Relaxed structures from a DFT study of Ag at the Σ7 (321)[-111] symmetric tilt grain boundary in fcc Cu

They can include metastable forms and reference structures, such as a clean host or a free molecule. Learned potentials proposed many of the starting structures, and made any amorphous part.

A slab (1 Ag and 200 Cu atoms), relaxed in r2SCAN with the first 32 atoms held:
201
Lattice="8.2576 -3.8621 0 8.2576 7.7243 0 0 0 36.37" pbc="T T F"
Cu 4.974 -0.899 16.291
Cu 11.168 -0.899 16.291
Cu 9.103 2.963 16.291
Cu 15.297 2.963 16.291
Cu 6.921 -2.365 17.173
Cu 4.856 1.497 17.173
Cu 11.05 1.497 17.173
Cu 8.985 5.359 17.173
Cu 0.884 0.216 17.443
Cu 7.078 0.216 17.443
Cu 5.014 4.078 17.443
Cu 11.207 4.078 17.443
Cu 2.869 -1.207 17.562
Cu 9.063 -1.207 17.562
Cu 6.998 2.655 17.562
Cu 13.192 2.655 17.562
Cu 5.237 -0.889 18.631
Cu 11.431 -0.889 18.631
Cu 9.366 2.973 18.631
Cu 15.559 2.973 18.631
Cu 3.312 0.571 19.028
Cu 9.506 0.571 19.028
Cu 7.441 4.433 19.028
Cu 13.635 4.433 19.028
Cu 9.502 -2.153 19.629
Cu 7.438 1.709 19.629
Cu 13.631 1.709 19.629
Cu 11.566 5.571 19.629
Cu 7.442 -0.772 19.793
Cu 5.377 3.09 19.793
Cu 11.571 3.09 19.793
Cu 9.506 6.952 19.793
Ag 11.091 2.369 5.749
Cu 9.109 -2.837 6.502
Cu 7.028 1.018 6.5
Cu 13.243 1.017 6.48
Cu 11.188 4.904 6.479
Cu 2.886 -0.371 6.899
Cu 9.081 -0.366 6.883
Cu 7.002 3.49 6.9
Cu 13.224 3.5 6.86
Cu 4.959 -1.735 7.311
Cu 2.887 2.109 7.308
Cu 9.037 2.109 7.328
Cu 7.016 5.98 7.309
Cu 9.068 4.592 7.737
Cu 7.003 -3.139 7.75
Cu 4.937 0.725 7.759
Cu 11.131 0.696 7.77
Cu 6.999 -0.686 8.222
Cu 4.93 3.172 8.225
Cu 9.059 7.038 8.217
Cu 11.115 3.2 8.256
Cu 9.062 -2.028 8.757
Cu 6.99 1.825 8.768
Cu 13.204 1.832 8.769
Cu 11.131 5.705 8.76
Cu 2.888 0.462 9.229
Cu 9.076 0.454 9.239
Cu 7.018 4.32 9.219
Cu 13.214 4.322 9.216
Cu 4.96 -0.918 9.697
Cu 11.149 -0.921 9.697
Cu 9.078 2.941 9.704
Cu 15.282 2.945 9.691
Cu 7.02 -2.302 10.17
Cu 4.952 1.557 10.18
Cu 11.147 1.56 10.169
Cu 9.085 5.42 10.163
Cu 0.83 0.166 10.639
Cu 7.02 0.164 10.649
Cu 4.958 4.027 10.643
Cu 11.153 4.032 10.638
Cu 2.898 -1.207 11.133
Cu 9.089 -1.213 11.134
Cu 7.023 2.654 11.133
Cu 13.221 2.657 11.134
Cu 2.895 1.278 11.601
Cu 9.089 1.277 11.606
Cu 7.027 5.141 11.591
Cu 13.221 5.141 11.596
Cu 4.959 -0.095 12.085
Cu 11.153 -0.093 12.08
Cu 9.09 3.77 12.082
Cu 15.282 3.769 12.078
Cu 7.032 -1.479 12.576
Cu 4.966 2.384 12.577
Cu 11.162 2.385 12.57
Cu 9.097 6.246 12.57
Cu 9.09 -2.879 13.034
Cu 7.025 0.986 13.036
Cu 13.221 0.987 13.032
Cu 11.157 4.848 13.031
Cu 2.896 -0.372 13.526
Cu 9.09 -0.374 13.526
Cu 7.026 3.491 13.523
Cu 13.22 3.491 13.527
Cu 4.97 -1.744 13.964
Cu 2.905 2.119 13.963
Cu 9.1 2.119 13.965
Cu 7.036 5.981 13.96
Cu 7.025 -3.119 14.481
Cu 4.961 0.744 14.483
Cu 11.156 0.745 14.481
Cu 9.091 4.607 14.48
Cu 7.052 -0.683 15.021
Cu 4.988 3.179 15.021
Cu 11.181 3.179 15.018
Cu 9.116 7.04 15.021
Cu 9.08 -2.078 15.371
Cu 7.017 1.786 15.371
Cu 13.211 1.786 15.37
Cu 11.146 5.648 15.37
Cu 2.907 0.519 15.899
Cu 9.101 0.519 15.899
Cu 7.037 4.381 15.897
Cu 13.229 4.382 15.902
Cu 7.445 -3.176 20.479
Cu 5.38 0.686 20.479
Cu 11.573 0.686 20.478
Cu 9.509 4.548 20.478
Cu 5.398 -1.774 20.981
Cu 3.333 2.088 20.98
Cu 9.526 2.088 20.98
Cu 7.462 5.951 20.981
Cu 3.298 -0.412 21.388
Cu 9.491 -0.412 21.389
Cu 7.427 3.45 21.389
Cu 13.62 3.45 21.389
Cu 1.249 0.926 21.916
Cu 7.443 0.926 21.917
Cu 5.378 4.788 21.916
Cu 11.571 4.788 21.916
Cu 7.452 -1.521 22.348
Cu 5.387 2.341 22.347
Cu 11.58 2.34 22.347
Cu 9.516 6.203 22.347
Cu 5.369 -0.14 22.867
Cu 11.562 -0.141 22.867
Cu 9.497 3.721 22.867
Cu 15.691 3.722 22.868
Cu 3.313 1.233 23.335
Cu 9.506 1.233 23.336
Cu 7.441 5.095 23.336
Cu 13.635 5.095 23.336
Cu 3.307 -1.25 23.793
Cu 9.5 -1.25 23.793
Cu 7.435 2.612 23.793
Cu 13.628 2.612 23.793
Cu 1.245 0.123 24.289
Cu 7.438 0.123 24.29
Cu 5.373 3.985 24.289
Cu 11.566 3.985 24.289
Cu 7.438 -2.351 24.763
Cu 5.373 1.511 24.763
Cu 11.566 1.511 24.762
Cu 9.502 5.373 24.763
Cu 5.37 -0.978 25.247
Cu 3.306 2.885 25.247
Cu 9.499 2.885 25.247
Cu 7.434 6.747 25.247
Cu 3.305 0.395 25.724
Cu 9.498 0.395 25.724
Cu 7.434 4.258 25.723
Cu 13.627 4.257 25.724
Cu 9.493 -2.077 26.192
Cu 7.428 1.785 26.192
Cu 13.621 1.786 26.192
Cu 11.557 5.647 26.192
Cu 7.433 -0.692 26.677
Cu 5.368 3.17 26.676
Cu 11.562 3.17 26.676
Cu 9.497 7.032 26.676
Cu 7.427 -3.172 27.141
Cu 5.362 0.69 27.141
Cu 11.556 0.69 27.141
Cu 9.491 4.552 27.141
Cu 5.343 -1.805 27.608
Cu 3.278 2.057 27.608
Cu 9.472 2.057 27.608
Cu 7.407 5.92 27.608
Cu 3.272 -0.462 28.144
Cu 9.465 -0.462 28.145
Cu 7.401 3.4 28.144
Cu 13.594 3.401 28.144
Cu 1.22 0.951 28.614
Cu 7.414 0.951 28.613
Cu 5.349 4.814 28.613
Cu 11.543 4.813 28.613
Cu 7.426 -1.518 29.062
Cu 5.361 2.344 29.061
Cu 11.554 2.344 29.061
Cu 9.49 6.207 29.062
Cu 5.358 -0.147 29.466
Cu 11.552 -0.147 29.466
Cu 9.488 3.715 29.466
Cu 15.681 3.715 29.466
Cu 3.328 1.246 29.863
Cu 9.522 1.246 29.863
Cu 7.457 5.109 29.862
Cu 13.651 5.108 29.863

A slab (1 Ag and 199 Cu atoms), relaxed in r2SCAN with the first 32 atoms held:
200
Lattice="8.2576 -3.8621 0 8.2576 7.7243 0 0 0 36.37" pbc="T T F"
Cu 4.974 -0.899 16.291
Cu 11.168 -0.899 16.291
Cu 9.103 2.963 16.291
Cu 15.297 2.963 16.291
Cu 6.921 -2.365 17.173
Cu 4.856 1.497 17.173
Cu 11.05 1.497 17.173
Cu 8.985 5.359 17.173
Cu 0.884 0.216 17.443
Cu 7.078 0.216 17.443
Cu 5.014 4.078 17.443
Cu 11.207 4.078 17.443
Cu 2.869 -1.207 17.562
Cu 9.063 -1.207 17.562
Cu 6.998 2.655 17.562
Cu 13.192 2.655 17.562
Cu 5.237 -0.889 18.631
Cu 11.431 -0.889 18.631
Cu 9.366 2.973 18.631
Cu 15.559 2.973 18.631
Cu 3.312 0.571 19.028
Cu 9.506 0.571 19.028
Cu 7.441 4.433 19.028
Cu 13.635 4.433 19.028
Cu 9.502 -2.153 19.629
Cu 7.438 1.709 19.629
Cu 13.631 1.709 19.629
Cu 11.566 5.571 19.629
Cu 7.442 -0.772 19.793
Cu 5.377 3.09 19.793
Cu 11.571 3.09 19.793
Cu 9.506 6.952 19.793
Cu 9.119 -2.98 6.485
Cu 13.233 1.044 6.5
Cu 6.912 1.141 6.496
Cu 11.173 4.867 6.51
Ag 9.029 -0.378 6.585
Cu 2.891 -0.411 6.913
Cu 13.206 3.495 6.902
Cu 7.007 3.551 6.902
Cu 4.949 -1.753 7.315
Cu 2.889 2.076 7.303
Cu 9.047 2.167 7.304
Cu 7.016 6.01 7.309
Cu 7.004 -3.122 7.752
Cu 4.908 0.713 7.783
Cu 11.135 0.727 7.752
Cu 9.068 4.605 7.763
Cu 6.964 -0.655 8.218
Cu 4.92 3.17 8.203
Cu 11.113 3.167 8.224
Cu 9.053 7.025 8.261
Cu 9.053 -2.029 8.729
Cu 13.188 1.83 8.76
Cu 6.989 1.852 8.768
Cu 11.127 5.681 8.775
Cu 2.872 0.455 9.239
Cu 9.072 0.46 9.189
Cu 7.012 4.337 9.233
Cu 13.207 4.318 9.229
Cu 4.949 -0.922 9.705
Cu 11.142 -0.922 9.68
Cu 9.08 2.945 9.697
Cu 15.27 2.95 9.703
Cu 7.017 -2.292 10.161
Cu 4.945 1.563 10.176
Cu 11.138 1.553 10.166
Cu 9.078 5.421 10.189
Cu 0.82 0.175 10.647
Cu 7.019 0.174 10.635
Cu 4.951 4.027 10.637
Cu 11.147 4.023 10.648
Cu 2.891 -1.209 11.138
Cu 9.087 -1.203 11.111
Cu 13.212 2.65 11.13
Cu 7.02 2.66 11.134
Cu 2.892 1.281 11.601
Cu 9.085 1.277 11.587
Cu 7.019 5.143 11.604
Cu 13.216 5.139 11.598
Cu 4.957 -0.092 12.082
Cu 11.149 -0.096 12.075
Cu 9.084 3.767 12.085
Cu 15.276 3.773 12.081
Cu 7.03 -1.474 12.565
Cu 4.964 2.386 12.574
Cu 11.155 2.38 12.572
Cu 9.091 6.25 12.579
Cu 9.087 -2.871 13.031
Cu 7.024 0.987 13.031
Cu 13.215 0.984 13.033
Cu 11.151 4.846 13.036
Cu 2.894 -0.37 13.526
Cu 9.088 -0.372 13.516
Cu 7.022 3.491 13.527
Cu 13.214 3.489 13.523
Cu 4.969 -1.743 13.962
Cu 2.905 2.121 13.964
Cu 9.096 2.118 13.961
Cu 7.03 5.983 13.965
Cu 7.024 -3.116 14.48
Cu 4.961 0.745 14.482
Cu 11.152 0.743 14.479
Cu 9.088 4.608 14.483
Cu 7.051 -0.682 15.016
Cu 4.987 3.179 15.021
Cu 11.178 3.178 15.02
Cu 9.115 7.044 15.021
Cu 9.08 -2.074 15.369
Cu 7.016 1.785 15.371
Cu 13.207 1.785 15.371
Cu 11.144 5.648 15.371
Cu 2.906 0.52 15.899
Cu 9.1 0.518 15.896
Cu 7.035 4.382 15.9
Cu 13.228 4.38 15.897
Cu 7.445 -3.176 20.478
Cu 5.38 0.687 20.478
Cu 11.573 0.686 20.478
Cu 9.509 4.548 20.478
Cu 5.398 -1.774 20.98
Cu 3.333 2.088 20.98
Cu 9.527 2.088 20.98
Cu 7.462 5.95 20.98
Cu 3.299 -0.413 21.389
Cu 9.492 -0.413 21.389
Cu 7.427 3.449 21.389
Cu 13.621 3.45 21.389
Cu 1.25 0.925 21.916
Cu 7.443 0.925 21.916
Cu 5.379 4.787 21.916
Cu 11.572 4.787 21.916
Cu 7.452 -1.522 22.347
Cu 5.388 2.34 22.347
Cu 11.581 2.34 22.347
Cu 9.517 6.202 22.347
Cu 5.37 -0.141 22.867
Cu 11.563 -0.141 22.867
Cu 9.499 3.721 22.867
Cu 15.692 3.721 22.867
Cu 3.314 1.232 23.335
Cu 9.507 1.232 23.335
Cu 7.443 5.094 23.335
Cu 13.636 5.094 23.336
Cu 3.308 -1.251 23.793
Cu 9.501 -1.251 23.793
Cu 7.437 2.611 23.793
Cu 13.63 2.611 23.793
Cu 1.246 0.122 24.289
Cu 7.439 0.122 24.289
Cu 5.375 3.984 24.289
Cu 11.568 3.984 24.289
Cu 7.439 -2.352 24.763
Cu 5.375 1.51 24.762
Cu 11.568 1.51 24.763
Cu 9.504 5.372 24.763
Cu 5.372 -0.979 25.247
Cu 3.308 2.883 25.247
Cu 9.501 2.883 25.247
Cu 7.437 6.746 25.247
Cu 3.307 0.394 25.724
Cu 9.5 0.394 25.723
Cu 7.436 4.256 25.724
Cu 13.629 4.256 25.724
Cu 9.494 -2.078 26.192
Cu 7.43 1.784 26.192
Cu 13.623 1.784 26.192
Cu 11.559 5.646 26.192
Cu 7.435 -0.693 26.677
Cu 5.37 3.169 26.677
Cu 11.564 3.169 26.676
Cu 9.499 7.031 26.677
Cu 7.429 -3.173 27.141
Cu 5.365 0.689 27.141
Cu 11.558 0.689 27.141
Cu 9.493 4.551 27.141
Cu 5.345 -1.806 27.608
Cu 3.281 2.056 27.607
Cu 9.474 2.056 27.607
Cu 7.409 5.918 27.607
Cu 3.274 -0.463 28.144
Cu 9.467 -0.463 28.144
Cu 7.403 3.399 28.144
Cu 13.596 3.399 28.144
Cu 1.223 0.95 28.614
Cu 7.416 0.95 28.614
Cu 5.352 4.812 28.613
Cu 11.545 4.812 28.614
Cu 7.428 -1.519 29.061
Cu 5.364 2.343 29.061
Cu 11.557 2.343 29.061
Cu 9.492 6.205 29.061
Cu 5.361 -0.149 29.466
Cu 11.554 -0.149 29.466
Cu 9.49 3.713 29.466
Cu 15.683 3.713 29.466
Cu 3.331 1.245 29.863
Cu 9.524 1.245 29.863
Cu 7.46 5.107 29.863
Cu 13.653 5.107 29.863

A slab (1 Ag and 199 Cu atoms), relaxed in r2SCAN with the first 32 atoms held:
200
Lattice="8.2576 -3.8621 0 8.2576 7.7243 0 0 0 36.37" pbc="T T F"
Cu 4.974 -0.899 16.291
Cu 11.168 -0.899 16.291
Cu 9.103 2.963 16.291
Cu 15.297 2.963 16.291
Cu 6.921 -2.365 17.173
Cu 4.856 1.497 17.173
Cu 11.05 1.497 17.173
Cu 8.985 5.359 17.173
Cu 0.884 0.216 17.443
Cu 7.078 0.216 17.443
Cu 5.014 4.078 17.443
Cu 11.207 4.078 17.443
Cu 2.869 -1.207 17.562
Cu 9.063 -1.207 17.562
Cu 6.998 2.655 17.562
Cu 13.192 2.655 17.562
Cu 5.237 -0.889 18.631
Cu 11.431 -0.889 18.631
Cu 9.366 2.973 18.631
Cu 15.559 2.973 18.631
Cu 3.312 0.571 19.028
Cu 9.506 0.571 19.028
Cu 7.441 4.433 19.028
Cu 13.635 4.433 19.028
Cu 9.502 -2.153 19.629
Cu 7.438 1.709 19.629
Cu 13.631 1.709 19.629
Cu 11.566 5.571 19.629
Cu 7.442 -0.772 19.793
Cu 5.377 3.09 19.793
Cu 11.571 3.09 19.793
Cu 9.506 6.952 19.793
Cu 9.112 -2.841 6.508
Cu 7.048 1.021 6.508
Cu 13.24 1.021 6.507
Cu 11.176 4.883 6.507
Cu 2.886 -0.374 6.9
Cu 9.079 -0.374 6.9
Cu 7.014 3.488 6.9
Cu 13.208 3.488 6.9
Cu 4.95 -1.745 7.31
Cu 2.886 2.117 7.31
Cu 9.079 2.117 7.31
Cu 7.015 5.979 7.31
Cu 7.003 -3.139 7.754
Cu 4.939 0.723 7.754
Cu 11.132 0.723 7.754
Cu 9.068 4.585 7.754
Cu 6.99 -0.69 8.221
Cu 4.926 3.172 8.221
Cu 11.119 3.172 8.221
Cu 9.055 7.034 8.221
Cu 9.061 -2.032 8.762
Cu 6.996 1.831 8.762
Cu 13.19 1.83 8.762
Cu 11.125 5.692 8.762
Cu 2.886 0.46 9.225
Cu 9.079 0.459 9.226
Cu 7.015 4.322 9.225
Cu 13.208 4.322 9.225
Cu 4.956 -0.919 9.695
Cu 11.149 -0.919 9.695
Cu 9.085 2.943 9.695
Cu 15.278 2.943 9.695
Cu 7.017 -2.303 10.172
Cu 4.952 1.559 10.172
Cu 11.146 1.559 10.172
Cu 9.081 5.421 10.172
Cu 0.828 0.166 10.642
Cu 7.021 0.165 10.642
Cu 4.957 4.028 10.642
Cu 11.15 4.028 10.642
Cu 2.896 -1.209 11.13
Cu 9.089 -1.209 11.13
Cu 7.025 2.653 11.13
Cu 13.218 2.653 11.129
Cu 2.896 1.278 11.598
Cu 9.089 1.277 11.597
Cu 7.025 5.14 11.597
Cu 13.218 5.14 11.597
Cu 4.959 -0.094 12.08
Cu 11.153 -0.094 12.08
Cu 9.088 3.768 12.08
Cu 15.281 3.768 12.08
Cu 7.031 -1.478 12.573
Cu 4.967 2.384 12.573
Cu 11.16 2.384 12.573
Cu 9.096 6.246 12.573
Cu 9.09 -2.877 13.033
Cu 7.026 0.985 13.033
Cu 13.219 0.985 13.033
Cu 11.155 4.847 13.033
Cu 2.896 -0.373 13.523
Cu 9.089 -0.373 13.523
Cu 7.025 3.489 13.523
Cu 13.218 3.489 13.523
Cu 4.97 -1.743 13.963
Cu 2.906 2.119 13.963
Cu 9.099 2.119 13.963
Cu 7.035 5.981 13.963
Cu 7.026 -3.118 14.481
Cu 4.962 0.744 14.481
Cu 11.155 0.744 14.481
Cu 9.091 4.606 14.481
Cu 7.052 -0.683 15.02
Cu 4.987 3.179 15.02
Cu 11.181 3.179 15.02
Cu 9.116 7.041 15.02
Cu 9.081 -2.077 15.37
Cu 7.017 1.785 15.37
Cu 13.21 1.786 15.37
Cu 11.146 5.648 15.37
Cu 2.907 0.519 15.898
Cu 9.1 0.518 15.897
Cu 7.036 4.381 15.897
Cu 13.229 4.381 15.897
Cu 7.445 -3.175 20.478
Cu 5.38 0.686 20.479
Cu 11.573 0.687 20.477
Cu 9.509 4.549 20.477
Cu 5.398 -1.774 20.982
Cu 3.332 2.088 20.98
Cu 9.525 2.088 20.98
Cu 7.462 5.952 20.98
Cu 3.299 -0.412 21.39
Cu 9.49 -0.413 21.387
Cu 7.426 3.45 21.389
Cu 13.621 3.452 21.39
Cu 1.25 0.925 21.915
Cu 7.441 0.923 21.917
Cu 5.377 4.789 21.917
Cu 11.573 4.789 21.918
Cu 5.385 2.34 22.346
Cu 11.58 2.342 22.346
Cu 9.517 6.203 22.346
Cu 7.451 -1.523 22.351
Cu 5.369 -0.142 22.872
Cu 11.56 -0.141 22.864
Cu 9.497 3.722 22.864
Cu 15.691 3.725 22.869
Cu 3.312 1.232 23.335
Cu 9.503 1.231 23.332
Cu 7.441 5.098 23.334
Cu 13.637 5.097 23.343
Cu 3.309 -1.25 23.797
Cu 9.498 -1.252 23.79
Cu 7.432 2.611 23.789
Cu 13.629 2.616 23.794
Cu 1.245 0.123 24.287
Cu 7.435 0.12 24.294
Cu 5.37 3.985 24.286
Cu 11.569 3.986 24.289
Cu 7.438 -2.349 24.776
Cu 5.369 1.51 24.763
Cu 11.565 1.511 24.756
Cu 9.504 5.374 24.758
Cu 3.302 2.883 25.244
Cu 9.496 2.884 25.238
Cu 7.434 6.753 25.249
Cu 5.374 -0.977 25.264
Cu 3.303 0.392 25.725
Cu 9.495 0.395 25.715
Cu 7.431 4.262 25.713
Cu 13.63 4.264 25.736
Cu 9.489 -2.081 26.191
Cu 7.424 1.786 26.185
Cu 13.621 1.789 26.186
Cu 11.561 5.646 26.195
Cu 7.433 -0.692 26.704
Cu 5.365 3.172 26.671
Cu 11.557 3.168 26.669
Cu 9.493 7.024 26.671
Cu 5.359 0.69 27.148
Cu 11.564 0.696 27.131
Cu 9.483 4.549 27.131
Cu 7.424 -3.164 27.169
Cu 5.349 -1.8 27.642
Cu 3.285 2.054 27.602
Cu 9.47 2.06 27.599
Cu 7.398 5.921 27.607
Cu 3.266 -0.471 28.149
Cu 9.506 -0.445 28.102
Cu 7.39 3.42 28.12
Cu 13.58 3.407 28.14
Cu 1.239 0.909 28.595
Cu 7.394 1.014 28.604
Cu 5.34 4.826 28.612
Cu 11.514 4.803 28.601
Cu 11.538 2.343 29.063
Cu 5.346 2.367 29.065
Cu 9.473 6.184 29.061
Ag 7.537 -1.445 29.441
Cu 5.296 -0.11 29.49
Cu 11.55 -0.135 29.469
Cu 9.468 3.693 29.464
Cu 15.647 3.658 29.488
Cu 9.498 1.214 29.858
Cu 3.295 1.275 29.868
Cu 7.444 5.075 29.869
Cu 13.558 5.076 29.891
